Relaxed point defects in HfTi4N6 (Cmcm)

Each is one defect in a periodic cell, named by the atoms that it adds and removes. Nearby atoms may have rearranged, and its site needn't be the most stable one. Unless it was free, the lattice is the bulk crystal's, which may come from another functional.

C in place of one N atom (CHf10N59Ti40), relaxed in LDA:
110
Lattice="-7.322 -4.8421 0 7.322 -4.8421 0 0 0 14.9066" pbc="T T T"
N -4.389 -4.842 0
N -1.463 -4.842 0
N 1.463 -4.842 0
N 4.389 -4.842 0
C 0 0 0
Ti -1.458 -8.381 0.667
Ti 1.458 -8.381 0.667
Ti -2.925 -3.525 0.668
Ti 0 -3.534 0.671
Ti 2.925 -3.525 0.668
N -2.94 -7.063 1.279
N 0 -7.074 1.29
N 2.94 -7.063 1.279
N -1.472 -2.243 1.29
N 1.472 -2.243 1.29
Ti 0 -0.946 1.935
Ti -4.399 -5.81 1.996
Ti -1.469 -5.809 1.978
Ti 1.469 -5.809 1.978
Ti 4.399 -5.81 1.996
N -2.932 -4.442 2.445
N 0 -4.438 2.442
N 2.932 -4.442 2.445
N -5.846 -4.433 2.453
N 5.846 -4.433 2.453
Hf 0 -8.21 3.717
N -4.394 -6.653 3.732
N -1.464 -6.652 3.727
N 1.464 -6.652 3.727
N 4.394 -6.653 3.732
Hf -4.394 -3.365 3.733
Hf -1.463 -3.363 3.724
Hf 1.463 -3.363 3.724
Hf 4.394 -3.365 3.733
N 0 -1.819 3.733
N -5.861 -4.438 5.009
N -2.927 -4.437 5.008
N 0 -4.439 5.006
N 2.927 -4.437 5.008
N 5.861 -4.438 5.009
Ti 0 -0.98 5.444
Ti -4.393 -5.803 5.488
Ti -1.464 -5.807 5.475
Ti 1.464 -5.807 5.475
Ti 4.393 -5.803 5.488
N -2.927 -7.08 6.168
N 0 -7.076 6.172
N 2.927 -7.08 6.168
N -1.462 -2.235 6.172
N 1.462 -2.235 6.172
Ti -1.464 -8.374 6.785
Ti 1.464 -8.374 6.785
Ti -2.931 -3.532 6.787
Ti 0 -3.53 6.786
Ti 2.931 -3.532 6.787
N -4.393 -4.842 7.453
N -1.464 -4.842 7.453
N 1.464 -4.842 7.453
N 4.393 -4.842 7.453
N 0 0 7.453
Ti -2.931 -6.152 8.12
Ti 0 -6.154 8.121
Ti 2.931 -6.152 8.12
Ti -1.464 -1.31 8.121
Ti 1.464 -1.31 8.121
N -1.462 -7.449 8.734
N 1.462 -7.449 8.734
N -2.927 -2.604 8.738
N 0 -2.608 8.734
N 2.927 -2.604 8.738
Ti -4.393 -3.882 9.419
Ti -1.464 -3.877 9.431
Ti 1.464 -3.877 9.431
Ti 4.393 -3.882 9.419
Ti 0 -8.704 9.462
N -5.861 -5.246 9.897
N -2.927 -5.247 9.898
N 0 -5.245 9.901
N 2.927 -5.247 9.898
N 5.861 -5.246 9.897
N 0 -7.865 11.173
Hf -4.394 -6.319 11.174
Hf -1.463 -6.321 11.182
Hf 1.463 -6.321 11.182
Hf 4.394 -6.319 11.174
N -4.394 -3.032 11.175
N -1.464 -3.032 11.18
N 1.464 -3.032 11.18
N 4.394 -3.032 11.175
Hf 0 -1.475 11.189
N -5.846 -5.251 12.454
N 5.846 -5.251 12.454
N -2.932 -5.243 12.461
N 0 -5.246 12.464
N 2.932 -5.243 12.461
Ti -4.399 -3.874 12.911
Ti -1.469 -3.875 12.928
Ti 1.469 -3.875 12.928
Ti 4.399 -3.874 12.911
Ti 0 -8.738 12.972
N -1.472 -7.441 13.617
N 1.472 -7.441 13.617
N -2.94 -2.621 13.628
N 0 -2.61 13.617
N 2.94 -2.621 13.628
Ti -2.925 -6.159 14.238
Ti 0 -6.151 14.236
Ti 2.925 -6.159 14.238
Ti -1.458 -1.303 14.24
Ti 1.458 -1.303 14.24
